Relaxed structures: amorphous Co40Ni33B27

A learned potential made each cell by melting and quenching, and DFT then relaxed it at 0 K.

A cell of the glass, with its volume free (B27Co39Ni32), relaxed in r2SCAN:
98
Lattice="9.6821 0 0 0 9.6821 0 0 0 9.6821" pbc="T T T"
Co 8.822 4.299 0
Ni 5.251 4.534 0.137
Ni 6.905 2.689 0.228
Co 8.514 9.561 0.225
Co 5.044 0.834 0.271
Co 1.305 3.307 0.444
Ni 7.054 6.012 0.439
B 2.184 6.79 0.72
B 0.378 0.873 0.947
Ni 3.477 8.642 1.015
B 3.309 1.358 1.079
Ni 0.888 8.364 1.117
Co 3.2 5.017 1.313
Co 8.867 2.306 1.552
Co 5.092 6.874 1.562
Ni 0.724 5.495 1.664
B 8.569 6.357 1.742
B 5.466 8.9 1.683
Ni 7.46 8.092 1.772
Co 6.847 0.775 1.872
Ni 5.012 2.828 1.87
B 5.762 5.021 2.041
Ni 1.897 0.502 2.138
Co 7.989 4.463 2.211
B 6.982 2.713 2.379
Co 2.567 2.849 2.376
B 0.451 3.625 2.515
Co 9.104 0.066 2.641
Ni 4.264 0.599 2.666
Ni 2.509 7.128 2.662
B 0.606 1.836 2.962
B 4.171 8.184 3.02
B 4.087 4.151 3.119
Ni 9.549 7.395 3.154
Co 7.099 6.347 3.333
Co 2.27 4.974 3.552
Co 6.059 3.99 3.724
Ni 4.724 6.019 3.676
Ni 6.002 8.813 3.682
B 2.23 1.328 3.913
Co 8.452 2.789 3.948
Co 9.625 5.065 3.938
B 7.91 8.203 3.944
Co 6.138 1.604 3.965
B 7.735 0.38 4.128
Ni 1.669 8.919 4.063
Co 3.966 2.459 4.369
Ni 1.215 3.097 4.448
B 7.744 4.783 4.406
Co 0.098 0.831 4.814
Co 3.876 0.035 4.903
Co 1.391 6.733 4.978
Co 3.576 7.448 4.98
Co 3.588 4.628 5.381
Ni 8.561 6.681 5.377
Ni 6.145 7.391 5.569
B 0.276 8.473 5.557
B 8.527 3.997 5.76
Co 7.955 9.003 5.813
Ni 2.269 1.578 5.891
Co 7.773 1.638 5.87
Co 5.85 2.966 5.866
Co 5.675 0.49 6.134
Co 6.692 5.052 6.06
Co 0.719 4.913 6.305
B 4.737 6.159 6.262
B 3.925 2.775 6.426
Ni 2.159 8.83 6.418
Co 0.148 2.584 6.519
Co 2.761 6.229 6.982
Ni 0.458 7.258 7.191
Co 4.4 8.121 7.15
B 6.398 8.595 7.232
Ni 0.102 0.13 7.305
Co 2.327 3.536 7.457
Ni 4.653 4.52 7.501
Co 7.753 3.191 7.632
Ni 3.55 1.025 7.681
Co 8.491 5.51 7.677
B 1.472 1.671 7.775
Ni 6.139 6.477 7.876
Co 5.527 2.322 8.033
Ni 8.061 7.974 8.039
B 5.34 0.145 8.086
Ni 7.304 0.687 8.074
B 0.289 3.832 8.111
B 6.726 4.621 8.512
Co 2.192 7.94 8.694
B 0.257 8.558 8.835
B 3.891 9.071 8.836
Ni 9.425 1.94 8.893
B 3.261 4.658 8.919
Ni 1.418 5.441 8.877
Co 3.986 6.563 9.131
Co 1.893 0.557 9.371
Ni 5.956 8.356 9.405
Ni 3.603 2.791 9.5
Ni 9.286 6.817 9.634

A cell of the glass, with its volume free (B27Co41Ni34), relaxed in r2SCAN:
102
Lattice="9.8543 0 0 0 9.8543 0 0 0 9.8543" pbc="T T T"
B 7.305 6.433 0.01
Co 4.317 3.114 0.079
Ni 0.725 6.755 0.103
Co 4.098 8.474 0.388
Co 0.69 3.686 0.524
Ni 5.814 5.047 0.488
B 9.469 0.162 0.582
B 2.629 7.077 0.568
Co 1.457 9.095 0.561
Co 2.395 1.744 0.724
Co 8.56 7.973 0.784
B 2.617 3.72 1.042
B 5.927 9.285 0.983
B 9.765 5.34 1.187
B 3.285 0.093 1.442
Co 8.173 3.136 1.378
Co 6.205 7.353 1.504
B 8.31 1.092 1.627
Co 7.881 5.547 1.689
Ni 6.287 1.594 1.785
B 6.264 3.7 1.835
Co 4.135 6.435 1.946
Co 0.294 1.778 1.957
Ni 1.874 5.404 2.037
Co 4.206 4.048 2.245
Co 2.45 8.027 2.336
Co 0.076 6.932 2.583
Co 9.709 9.323 2.594
Co 7.287 9.4 2.556
Ni 4.032 1.657 2.655
B 7.89 7.408 2.675
Ni 4.694 9.092 2.651
Co 9.639 4.091 2.836
Ni 1.992 0.443 2.948
Co 2.08 3.071 2.98
B 7.585 4.011 3.193
Ni 5.986 5.362 3.247
Ni 8.152 1.974 3.59
Co 5.826 3.015 3.737
B 2.239 6.559 3.671
Co 8.316 5.861 4.004
Ni 6.338 7.648 3.998
Co 5.694 0.726 4.154
Ni 3.528 5.095 4.226
Ni 0.925 5.351 4.408
Ni 3.789 7.526 4.396
Co 8.753 8.088 4.387
Ni 1.314 8.216 4.447
B 2.109 1.649 4.527
Co 0.295 0.526 4.817
Ni 0.575 2.982 4.893
B 5.185 6.139 4.857
Ni 3.33 0.05 5.001
Ni 7.691 0.049 5.061
Co 3.934 2.416 5.139
Co 8.134 3.957 5.274
B 8.844 1.945 5.509
Ni 5.381 4.292 5.703
Co 6.807 2.043 5.885
Ni 6.898 6.201 5.929
Ni 5.344 8.714 5.864
B 4.989 0.846 6.05
Co 9.441 6.524 6.08
B 9.626 8.694 6.11
Co 2.402 4.287 6.224
B 0.279 4.603 6.15
Co 2.014 6.686 6.17
B 3.284 8.268 6.247
Ni 1.877 1.76 6.526
Co 4.407 6.544 6.634
Ni 7.767 8.28 6.782
Ni 1.517 9.181 6.77
Co 8.955 0.67 7.067
B 3.464 2.845 7.088
B 8.606 5.049 7.214
Co 9.425 3.085 7.286
Co 6.984 3.766 7.427
B 5.928 7.555 7.356
Co 6.479 0.197 7.558
Co 5.147 2.113 7.649
B 0.609 7.449 7.568
Ni 3.878 9.749 7.578
B 2.904 5.651 7.714
Co 0.823 5.347 7.95
B 7.601 1.854 8.002
Ni 4.47 4.419 7.961
Ni 6.531 5.819 8.178
Ni 8.681 6.8 8.397
Co 2.508 7.683 8.391
B 3.277 1.644 8.546
Ni 2.082 3.264 8.485
Co 1.251 0.898 8.639
Co 9.606 8.958 8.665
Ni 4.553 6.627 9.036
Ni 6.496 8.144 9.112
Ni 8.509 4.6 9.312
B 2.999 0.066 9.392
Ni 9.115 1.939 9.405
Co 6.624 2.788 9.522
Co 4.897 0.839 9.745
Ni 2.776 5.264 9.675
Ni 7.441 0.317 9.819

A cell of the glass, with its volume free (B27Co39Ni32), relaxed in r2SCAN:
98
Lattice="9.7244 0 0 0 9.7244 0 0 0 9.7244" pbc="T T T"
Ni 2.401 8.452 0.132
B 7.43 3.105 0.226
Co 6.963 5.26 0.199
Ni 7.34 9.29 0.175
Ni 1.433 0.833 0.307
B 6.668 7.373 0.282
Ni 3.008 2.558 0.676
Ni 1.407 4.887 0.736
Ni 5.03 8.538 0.671
B 5.597 0.732 1.192
Co 3.492 6.66 1.23
Ni 5.632 3.161 1.313
Co 0.916 7.176 1.358
Co 8.288 7.3 1.547
Ni 7.515 1.6 1.576
Co 0.261 2.611 1.55
Ni 9.238 9.67 1.675
B 5.07 5.112 1.828
B 1.458 9.055 1.82
Ni 3.618 0.349 1.981
Co 8.919 4.97 2.062
Ni 5.975 6.802 2.07
Ni 3.235 4.377 2.154
B 6.816 4.635 2.179
B 4.028 2.47 2.389
B 1.181 4.077 2.586
Ni 6.604 9.123 2.597
B 2.21 2.64 2.659
B 4.517 8.208 2.657
Co 1.324 0.861 2.999
B 9.105 1.552 3.022
Ni 5.639 1.518 3.179
Ni 1.336 5.86 3.309
Ni 2.514 8.223 3.35
Co 3.978 6.286 3.443
Ni 7.735 3.168 3.474
B 7.68 7.664 3.496
Ni 0.095 8.182 3.511
B 7.576 1.032 3.563
Co 5.239 3.954 3.592
B 8.984 6.413 3.556
Co 7.081 5.627 3.888
Ni 3.392 1.851 4.135
Co 0.577 2.868 4.269
Co 2.74 4.146 4.442
Ni 4.33 9.344 4.38
Co 5.892 7.593 4.46
Co 9.177 0.383 4.767
Co 9.017 4.819 4.901
B 0.462 6.606 4.948
Co 6.706 0.127 5.087
B 5.151 1.356 5.081
Co 1.793 0.461 5.183
Co 4.647 5.396 5.37
Co 2.541 6.602 5.448
B 1.232 4.85 5.454
Co 8.265 7.426 5.47
B 2.859 8.605 5.538
Ni 6.79 4.011 5.629
Co 8.289 2.163 5.823
Co 4.478 3.135 5.842
Co 0.71 8.328 5.953
Co 2.172 2.434 6.262
B 6.567 8.327 6.424
Co 6.329 6.359 6.465
Co 4.448 7.908 6.511
Co 3.919 0.776 6.571
Co 6.126 1.736 6.814
Ni 0.148 3.663 6.834
Co 2.696 4.597 6.961
Ni 0.656 6.118 6.958
Ni 8.109 9.549 7.092
Co 0.437 1.083 7.17
B 4.012 6.079 7.159
Ni 8.163 5.366 7.36
Co 5.462 4.553 7.513
B 9.264 7.79 7.469
Ni 2.375 9.01 7.547
Ni 7.528 3.222 7.892
Ni 5.764 9.253 7.994
B 2.423 1.26 8.069
Ni 3.961 2.752 8.179
Co 7.473 7.491 8.218
B 1.117 7.636 8.297
B 1.052 4.832 8.427
Co 2.608 6.362 8.646
Co 5.196 6.775 8.648
B 3.994 8.351 8.592
Co 1.327 2.806 8.681
B 2.664 4.219 9.032
B 5.854 3.494 9.079
Ni 9.618 8.937 9.085
Co 3.901 0.583 9.211
Co 6.165 1.554 9.216
Co 8.838 1.557 9.176
Co 9.43 6.364 9.25
Ni 9.107 4.025 9.423
Ni 4.384 4.751 9.679

A cell of the glass, with its volume free (B27Co41Ni34), relaxed in r2SCAN:
102
Lattice="9.8594 0 0 0 9.8594 0 0 0 9.8594" pbc="T T T"
B 5.436 0.289 0.121
Co 2.657 8.189 0.084
B 2.919 4.762 0.231
Co 6.461 6.381 0.192
Co 7.407 1.127 0.256
Ni 0.797 3.904 0.396
Ni 3.246 2.747 0.536
B 9.499 2.068 0.843
Co 5.626 2.437 0.841
Ni 8.781 5.516 0.84
Co 4.9 8.059 0.794
Co 8.587 8.341 0.851
Ni 1.646 6.19 1.178
B 3.596 6.589 1.236
Ni 3.846 0.378 1.27
Ni 4.715 4.86 1.343
Ni 1.465 1.526 1.464
Co 7.934 3.18 1.539
B 6.75 7.815 1.513
B 6.908 4.959 1.646
Co 1.081 8.909 1.621
Co 6.222 9.771 2.017
Ni 8.807 0.63 2.095
Co 2.416 4.033 2.231
Co 9.621 7.04 2.333
Ni 0.213 3.183 2.743
Co 3.993 2.271 2.771
Ni 5.936 6.454 2.84
Co 3.758 8.277 2.757
B 4.404 0.28 3.24
B 0.499 1.215 3.2
Co 6.175 3.8 3.175
Ni 3.325 6.018 3.167
Ni 7.721 8.164 3.156
B 2.008 2.284 3.329
B 4.225 4.257 3.253
Ni 8.338 5.035 3.306
Co 2.203 0.192 3.465
Ni 0.94 5.35 3.509
Co 1.511 7.782 3.64
B 7.51 0.232 3.655
Co 5.957 1.503 3.928
Co 8.235 2.392 3.94
Co 9.496 9.67 4.284
B 4.588 7.134 4.365
Co 5.597 8.96 4.52
B 4.772 3.085 4.602
B 6.85 5.022 4.603
Co 2.794 3.726 4.671
Ni 9.226 7.155 4.728
B 9.669 3.87 4.778
Co 3.588 1.357 4.932
Co 0.857 2.038 4.995
Ni 4.89 5.198 4.965
Co 3.227 8.561 5.076
B 7.623 8.701 5.055
B 0.355 5.544 5.318
Co 2.334 6.324 5.411
Co 6.791 6.869 5.357
Ni 7.577 0.769 5.577
Ni 6.575 3.311 5.666
Co 8.354 5.145 5.921
Ni 1.197 9.134 6.014
B 9.478 0.749 6.111
B 2.369 2.364 6.348
Co 5.46 1.061 6.428
B 4.546 9.174 6.36
Ni 8.879 2.757 6.488
Ni 1.122 4.147 6.454
Co 4.678 7.148 6.511
Ni 8.873 8.641 6.575
Co 4.308 3.084 6.652
Co 0.396 6.722 6.907
Co 6.479 8.777 6.911
Ni 3.033 0.43 7.019
Co 3.432 5.162 7.051
Co 6.019 5.246 7.342
Co 0.869 1.391 7.451
B 7.692 4.046 7.498
Ni 2.519 7.679 7.547
Ni 8.135 0.605 7.883
Co 6.435 2.565 8.022
Ni 7.892 6.935 8.013
B 1.323 9.213 8.078
Ni 2.463 3.114 8.239
B 0.537 3.418 8.194
B 5.875 7.211 8.204
B 6.178 0.521 8.321
Ni 9.223 5.002 8.345
Co 4.513 8.922 8.43
Ni 1.735 5.529 8.65
B 8.713 8.665 8.637
Co 4.431 1.562 8.735
Ni 4.635 4.012 8.91
Ni 8.765 2.704 8.977
Co 4.128 6.369 9.035
Ni 0.45 7.584 9.175
Co 2.386 0.6 9.276
Ni 6.777 8.729 9.334
B 0.952 2.075 9.382
Co 7.007 4.261 9.494
Ni 9.857 0.225 9.564
